Relaxed crystal structures

Yb3Si5 (P-62m), relaxed in r2SCAN:
{"group": "P-62m", "cell": {"a": 6.658, "c": 4.12}, "sites": [["Yb", "3f", 0.3525, 0, 0], ["Si", "2d", "1/3", "2/3", 0.5], ["Si", "3g", 0.7112, 0, 0.5]]}

Ba3AgSi5 (P-62m), relaxed in r2SCAN:
{"group": "P-62m", "cell": {"a": 7.291, "c": 5.098}, "sites": [["Ba", "3f", 0.3434, 0, 0], ["Si", "2d", "1/3", "2/3", 0.5], ["Si", "3g", 0.6574, 0, 0.5], ["Ag", "1b", 0, 0, 0.5]]}

Sr3Al2Si4 (P-62m), relaxed in r2SCAN:
{"group": "P-62m", "cell": {"a": 7.251, "c": 4.744}, "sites": [["Sr", "3f", 0.3261, 0, 0], ["Al", "2d", "1/3", "2/3", 0.5], ["Si", "3g", 0.674, 0, 0.5], ["Si", "1b", 0, 0, 0.5]]}

Ca3CuSi5 (P-62m), relaxed in r2SCAN:
{"group": "P-62m", "cell": {"a": 6.935, "c": 4.354}, "sites": [["Ca", "3f", 0.3386, 0, 0], ["Si", "2d", "1/3", "2/3", 0.5], ["Si", "3g", 0.6752, 0, 0.5], ["Cu", "1b", 0, 0, 0.5]]}

Ca3Zn2Si4 (P-62m), relaxed in r2SCAN:
{"group": "P-62m", "cell": {"a": 7.06, "c": 4.365}, "sites": [["Ca", "3f", 0.3286, 0, 0], ["Zn", "2d", "1/3", "2/3", 0.5], ["Si", "3g", 0.6686, 0, 0.5], ["Si", "1b", 0, 0, 0.5]]}

NaCa2Al3Si3 (P-62m), relaxed in r2SCAN:
{"group": "P-62m", "cell": {"a": 7.24, "c": 4.495}, "sites": [["Na", "1a", 0, 0, 0], ["Ca", "2c", "1/3", "2/3", 0], ["Al", "3g", 0.3271, 0, 0.5], ["Si", "3g", 0.6594, 0, 0.5]]}

Ca3PtSi5 (P-62m), relaxed in r2SCAN:
{"group": "P-62m", "cell": {"a": 7.003, "c": 4.377}, "sites": [["Ca", "3f", 0.3283, 0, 0], ["Si", "2d", "1/3", "2/3", 0.5], ["Si", "3g", 0.6667, 0, 0.5], ["Pt", "1b", 0, 0, 0.5]]}
